Relaxed structures: I-42d CuInS2(101) on Fd-3m Ge(110)

2 cells of CuInS2(101) on 3 of Ge(110), with [010] along [001]; the film is strained by +2.9% and −3.1% in the plane and −0.2% along its normal. The learned potential PET-MAD placed the film on the substrate, for up to three pairs of terminations. DFT then relaxed up to 6 Å on each side of the interface, with the rest of the substrate held and the rest of the film rigid, and the same atoms of each slab alone.

The interface (20 Cu, 66 Ge, 6 H, 20 In and 40 S atoms), relaxed in r2SCAN+rVV10:
152
Lattice="0 5.658 0 -12.0024 0 0 0 0 60.48" pbc="T T F"
H -11.991 1.942 6.841
H -7.991 1.942 6.841
H -3.99 1.942 6.841
H -10.001 5.136 6.837
H -6 5.136 6.837
H -1.999 5.136 6.837
Ge -11.999 2.852 8.083
Ge -7.998 2.852 8.083
Ge -3.997 2.852 8.083
Ge -9.998 4.229 8.083
Ge -5.997 4.229 8.083
Ge -1.997 4.229 8.083
Ge -9.998 0.001 10.055
Ge -5.998 0.001 10.055
Ge -1.997 0.001 10.055
Ge -11.998 1.418 10.054
Ge -7.998 1.418 10.054
Ge -3.997 1.418 10.054
Ge -12.001 2.829 12.057
Ge -8 2.829 12.057
Ge -3.999 2.829 12.057
Ge -9.999 4.246 12.057
Ge -5.999 4.246 12.057
Ge -1.998 4.246 12.057
Ge -10.002 0 14.058
Ge -6.001 0 14.058
Ge -2 0 14.058
Ge -8.002 1.415 14.058
Ge -4.001 1.415 14.058
Ge 0 1.415 14.058
Ge -8.002 2.829 16.058
Ge -4.001 2.829 16.058
Ge 0 2.829 16.058
Ge -10.002 4.244 16.058
Ge -6.001 4.244 16.058
Ge -2 4.244 16.058
Ge -10.002 0 18.058
Ge -6.001 0 18.058
Ge -2 0 18.058
Ge -8.002 1.415 18.058
Ge -4.001 1.415 18.058
Ge 0 1.415 18.058
Ge -8.002 2.829 20.059
Ge -4.001 2.829 20.059
Ge 0 2.829 20.059
Ge -10.002 4.244 20.059
Ge -6.001 4.244 20.059
Ge -2 4.244 20.059
Ge -10.002 0 22.059
Ge -6.001 0 22.059
Ge -2 0 22.059
Ge -8.002 1.415 22.059
Ge -4.001 1.415 22.059
Ge 0 1.415 22.059
Ge -11.979 2.835 24.032
Ge -8.017 2.827 24.068
Ge -3.997 2.829 24.076
Ge -6.014 4.231 24.083
Ge -1.983 4.239 24.059
Ge -9.994 4.266 24.075
Ge -1.914 0.031 26.031
Ge -3.995 1.33 26.021
Ge -6.041 0.021 26.117
Ge -8.038 1.429 26.084
Ge -11.966 1.506 26.063
Ge -10.043 5.638 26.116
Ge -1.829 4.069 27.855
Ge -3.913 2.769 27.97
Ge -5.936 4.158 28.034
Ge -8.072 2.95 28.054
Ge -10.195 4.209 28.138
Ge -0.004 2.495 28.313
S -7.747 1.494 29.816
S -2.41 5.051 29.875
In -9.878 0.082 30.274
In -3.735 2.879 30.556
S -5.611 4.552 30.985
S -11.366 1.794 31.311
In -1.206 0.316 31.832
In -7.414 3.058 31.771
S -9.233 4.554 32.449
S -3.204 1.629 32.597
Cu -4.994 0.153 32.837
Cu -10.872 3.097 33.094
S -6.744 1.492 33.569
S -0.756 4.302 33.615
Cu -8.537 0.202 34.194
Cu -2.59 3.081 34.258
S -4.33 4.512 34.647
S -10.259 1.629 34.726
In -0.168 0.218 35.44
In -6.169 3.047 35.44
S -1.976 1.802 36.058
S -7.977 4.63 36.058
In -3.783 0.218 36.674
In -9.784 3.047 36.674
S -5.646 1.661 37.433
S -11.648 4.49 37.433
Cu -7.369 0.21 37.894
Cu -1.368 3.039 37.894
S -9.163 1.503 38.516
S -3.162 4.332 38.516
Cu -10.956 0.207 39.141
Cu -4.955 3.036 39.141
S -0.672 1.664 39.596
S -6.673 4.493 39.596
In -2.531 0.218 40.356
In -8.532 3.047 40.356
S -4.339 1.802 40.975
S -10.34 4.63 40.975
In -6.146 0.218 41.591
In -0.145 3.047 41.591
S -8.009 1.661 42.35
S -2.008 4.49 42.35
Cu -9.732 0.21 42.81
Cu -3.731 3.039 42.81
S -11.526 1.503 43.432
S -5.525 4.332 43.432
Cu -1.317 0.207 44.058
Cu -7.318 3.036 44.058
S -3.035 1.664 44.513
S -9.036 4.493 44.513
In -4.894 0.218 45.273
In -10.895 3.047 45.273
S -6.702 1.802 45.891
S -0.701 4.63 45.891
In -8.509 0.218 46.508
In -2.508 3.047 46.508
S -10.373 1.661 47.267
S -4.371 4.49 47.267
Cu -0.093 0.21 47.727
Cu -6.094 3.039 47.727
S -1.887 1.503 48.349
S -7.888 4.332 48.349
Cu -3.69 0.222 48.973
Cu -9.691 3.051 48.973
S -5.409 1.675 49.433
S -11.41 4.504 49.433
In -7.264 0.233 50.177
In -1.263 3.062 50.177
S -9.147 1.741 50.779
S -3.146 4.569 50.779
In -10.909 0.122 51.546
In -4.908 2.951 51.546
S -0.922 1.522 52.114
S -6.923 4.351 52.114
Cu -3.037 0.517 52.303
Cu -9.038 3.346 52.303
Cu -5.674 0.235 52.924
Cu -11.675 3.064 52.924
S -4.34 1.749 53.591
S -10.341 4.578 53.591

The strained slab of I-42d CuInS2(101) alone (20 Cu, 20 In and 40 S atoms), relaxed in r2SCAN+rVV10:
80
Lattice="0 5.658 0 -12.0024 0 0 0 0 38.4" pbc="T T F"
S -7.739 1.599 7.306
S -1.739 4.429 7.305
S -11.502 1.857 8.518
S -5.5 4.686 8.517
In -9.458 0.586 8.585
In -3.456 3.415 8.585
In -1.191 0.229 9.169
In -7.191 3.058 9.169
S -3.162 1.52 10.073
S -9.165 4.35 10.074
Cu -4.97 0.107 10.457
Cu -10.971 2.937 10.457
S -6.7 1.505 11.092
S -0.7 4.334 11.092
Cu -8.507 0.216 11.677
Cu -2.505 3.043 11.677
S -10.255 1.627 12.202
S -4.254 4.456 12.202
In -0.143 0.211 12.944
In -6.144 3.04 12.944
S -1.951 1.795 13.562
S -7.952 4.624 13.562
In -3.758 0.212 14.179
In -9.759 3.041 14.179
S -5.622 1.655 14.938
S -11.623 4.484 14.938
Cu -7.345 0.204 15.398
Cu -1.343 3.033 15.398
S -9.139 1.496 16.02
S -3.137 4.325 16.02
Cu -10.931 0.201 16.646
Cu -4.93 3.03 16.646
S -0.647 1.658 17.101
S -6.648 4.487 17.101
In -2.506 0.211 17.861
In -8.507 3.04 17.861
S -4.314 1.795 18.479
S -10.315 4.624 18.479
In -6.121 0.212 19.096
In -0.12 3.041 19.096
S -7.985 1.655 19.855
S -1.984 4.484 19.855
Cu -9.708 0.204 20.315
Cu -3.706 3.033 20.315
S -11.502 1.496 20.937
S -5.5 4.325 20.937
Cu -1.292 0.201 21.562
Cu -7.293 3.03 21.562
S -3.01 1.658 22.017
S -9.011 4.487 22.017
In -4.869 0.211 22.777
In -10.87 3.04 22.777
S -6.677 1.795 23.396
S -0.676 4.624 23.396
In -8.484 0.212 24.012
In -2.483 3.041 24.012
S -10.348 1.655 24.771
S -4.347 4.484 24.771
Cu -0.068 0.204 25.232
Cu -6.069 3.033 25.232
S -1.862 1.496 25.854
S -7.864 4.325 25.854
Cu -3.665 0.215 26.478
Cu -9.666 3.044 26.478
S -5.384 1.668 26.938
S -11.386 4.497 26.938
In -7.24 0.226 27.681
In -1.238 3.055 27.681
S -9.123 1.734 28.283
S -3.121 4.563 28.283
In -10.885 0.115 29.05
In -4.883 2.944 29.05
S -0.897 1.515 29.619
S -6.898 4.344 29.619
Cu -3.012 0.511 29.807
Cu -9.014 3.34 29.807
Cu -5.649 0.229 30.429
Cu -11.65 3.058 30.429
S -4.315 1.742 31.095
S -10.316 4.571 31.095

The interface (20 Cu, 66 Ge, 6 H, 20 In and 40 S atoms), relaxed in r2SCAN+rVV10:
152
Lattice="0 5.658 0 -12.0024 0 0 0 0 60.48" pbc="T T F"
H -11.991 1.942 6.912
H -7.991 1.942 6.912
H -3.99 1.942 6.912
H -10.001 5.136 6.909
H -6 5.136 6.909
H -1.999 5.136 6.909
Ge -11.999 2.852 8.154
Ge -7.998 2.852 8.154
Ge -3.997 2.852 8.154
Ge -9.998 4.229 8.154
Ge -5.997 4.229 8.154
Ge -1.997 4.229 8.154
Ge -9.998 0.001 10.126
Ge -5.998 0.001 10.126
Ge -1.997 0.001 10.126
Ge -11.998 1.418 10.125
Ge -7.998 1.418 10.125
Ge -3.997 1.418 10.125
Ge -12.001 2.829 12.128
Ge -8 2.829 12.128
Ge -3.999 2.829 12.128
Ge -9.999 4.246 12.128
Ge -5.999 4.246 12.128
Ge -1.998 4.246 12.128
Ge -10.002 0 14.129
Ge -6.001 0 14.129
Ge -2 0 14.129
Ge -8.002 1.415 14.129
Ge -4.001 1.415 14.129
Ge 0 1.415 14.129
Ge -8.002 2.829 16.129
Ge -4.001 2.829 16.129
Ge 0 2.829 16.129
Ge -10.002 4.244 16.129
Ge -6.001 4.244 16.129
Ge -2 4.244 16.129
Ge -10.002 0 18.13
Ge -6.001 0 18.13
Ge -2 0 18.13
Ge -8.002 1.415 18.13
Ge -4.001 1.415 18.13
Ge 0 1.415 18.13
Ge -8.002 2.829 20.13
Ge -4.001 2.829 20.13
Ge 0 2.829 20.13
Ge -10.002 4.244 20.13
Ge -6.001 4.244 20.13
Ge -2 4.244 20.13
Ge -10.002 0 22.13
Ge -6.001 0 22.13
Ge -2 0 22.13
Ge -8.002 1.415 22.13
Ge -4.001 1.415 22.13
Ge 0 1.415 22.13
Ge -7.993 2.846 24.107
Ge -5.976 4.226 24.146
Ge -1.997 4.237 24.089
Ge -3.992 2.799 24.152
Ge -0.001 2.825 24.157
Ge -10.008 4.258 24.155
Ge -10.047 0.109 26.117
Ge -7.934 1.356 26.084
Ge -1.981 5.617 26.076
Ge -3.977 1.375 26.168
Ge -0.063 1.49 26.222
Ge -5.974 5.576 26.202
Ge -7.876 3.132 27.691
Ge -10.107 4.077 27.903
Ge -3.916 2.959 28.048
Ge -1.886 4.315 28.09
Ge -0.093 2.638 28.422
Ge -5.853 4.445 28.451
Cu -2.21 0.18 29.802
S -3.807 1.646 30.015
Cu -7.51 3.706 30.065
S -9.66 4.488 30.22
Cu -5.617 0.098 30.448
Cu -11.488 3.084 30.731
S -7.113 1.789 31.205
S -1.151 4.614 31.354
In -9.127 0.528 31.932
In -3.142 3.208 31.87
S -4.929 4.835 32.505
S -10.948 2.011 32.642
In -6.713 3.256 33.207
In -0.766 0.441 33.269
S -2.663 1.869 33.935
S -8.6 4.708 33.91
Cu -4.366 0.379 34.39
Cu -10.317 3.287 34.451
S -6.158 1.682 35.048
S -0.157 4.511 35.048
Cu -7.951 0.386 35.673
Cu -1.949 3.215 35.673
S -9.669 1.843 36.128
S -3.668 4.672 36.128
In -11.528 0.397 36.888
In -5.527 3.226 36.888
S -1.333 1.981 37.507
S -7.335 4.81 37.507
In -3.141 0.398 38.123
In -9.142 3.227 38.123
S -5.004 1.841 38.882
S -11.006 4.67 38.882
Cu -6.727 0.39 39.343
Cu -0.726 3.219 39.343
S -8.521 1.682 39.964
S -2.52 4.511 39.964
Cu -10.314 0.386 40.59
Cu -4.313 3.215 40.59
S -0.03 1.843 41.045
S -6.031 4.672 41.045
In -1.889 0.397 41.805
In -7.89 3.226 41.805
S -3.697 1.981 42.423
S -9.698 4.81 42.423
In -5.504 0.398 43.04
In -11.505 3.227 43.04
S -7.367 1.841 43.799
S -1.366 4.67 43.799
Cu -9.09 0.39 44.259
Cu -3.089 3.219 44.259
S -10.884 1.682 44.881
S -4.883 4.511 44.881
Cu -0.674 0.386 45.506
Cu -6.676 3.215 45.506
S -2.393 1.843 45.962
S -8.394 4.672 45.962
In -4.252 0.397 46.721
In -10.253 3.226 46.721
S -6.06 1.981 47.34
S -0.059 4.81 47.34
In -7.867 0.398 47.956
In -1.866 3.227 47.956
S -9.755 1.816 48.701
S -3.754 4.645 48.701
Cu -11.501 0.4 49.221
Cu -5.5 3.229 49.221
S -1.303 1.692 49.807
S -7.304 4.521 49.807
Cu -3.037 0.296 50.446
Cu -9.038 3.125 50.446
S -4.84 1.712 50.828
S -10.841 4.541 50.828
In -6.813 0.418 51.726
In -0.811 3.247 51.726
In -10.549 0.777 52.318
In -4.548 3.606 52.318
S -8.503 2.045 52.382
S -2.502 4.874 52.382
S -0.269 1.79 53.591
S -6.27 4.619 53.591

The strained slab of I-42d CuInS2(101) alone (20 Cu, 20 In and 40 S atoms), relaxed in r2SCAN+rVV10:
80
Lattice="0 5.658 0 -12.0024 0 0 0 0 38.4" pbc="T T F"
S -3.702 1.902 7.302
S -9.704 4.731 7.303
Cu -2.362 0.383 7.928
Cu -8.363 3.212 7.928
Cu -4.997 0.675 8.601
Cu -10.999 3.504 8.601
S -7.114 1.688 8.768
S -1.113 4.517 8.768
In -9.108 0.267 9.354
In -3.107 3.096 9.354
S -10.865 1.896 10.109
S -4.864 4.725 10.109
In -0.753 0.388 10.722
In -6.755 3.217 10.722
S -2.606 1.833 11.466
S -8.608 4.662 11.466
Cu -4.326 0.379 11.924
Cu -10.328 3.208 11.924
S -6.136 1.658 12.55
S -0.135 4.487 12.55
Cu -7.929 0.362 13.176
Cu -1.927 3.191 13.176
S -9.647 1.819 13.631
S -3.646 4.648 13.631
In -11.506 0.373 14.391
In -5.505 3.202 14.391
S -1.311 1.957 15.009
S -7.312 4.786 15.009
In -3.119 0.374 15.626
In -9.12 3.203 15.626
S -4.982 1.817 16.385
S -10.983 4.646 16.385
Cu -6.705 0.366 16.845
Cu -0.704 3.195 16.845
S -8.499 1.658 17.467
S -2.498 4.487 17.467
Cu -10.292 0.362 18.092
Cu -4.29 3.191 18.092
S -0.007 1.819 18.548
S -6.009 4.648 18.548
In -1.867 0.373 19.307
In -7.868 3.202 19.307
S -3.674 1.957 19.926
S -9.676 4.786 19.926
In -5.482 0.374 20.542
In -11.483 3.203 20.542
S -7.345 1.817 21.301
S -1.344 4.646 21.301
Cu -9.068 0.366 21.762
Cu -3.067 3.195 21.762
S -10.862 1.658 22.384
S -4.861 4.487 22.384
Cu -0.652 0.362 23.009
Cu -6.653 3.191 23.009
S -2.371 1.819 23.464
S -8.372 4.648 23.464
In -4.23 0.373 24.224
In -10.231 3.202 24.224
S -6.037 1.957 24.842
S -0.036 4.786 24.842
In -7.845 0.374 25.459
In -1.844 3.203 25.459
S -9.733 1.792 26.203
S -3.732 4.621 26.203
Cu -11.479 0.376 26.724
Cu -5.478 3.205 26.724
S -1.281 1.668 27.309
S -7.282 4.497 27.309
Cu -3.014 0.272 27.949
Cu -9.015 3.101 27.949
S -4.818 1.688 28.331
S -10.819 4.517 28.331
In -6.79 0.394 29.229
In -0.789 3.223 29.229
In -10.527 0.753 29.821
In -4.526 3.582 29.821
S -8.481 2.021 29.885
S -2.479 4.85 29.885
S -0.247 1.766 31.094
S -6.248 4.595 31.094
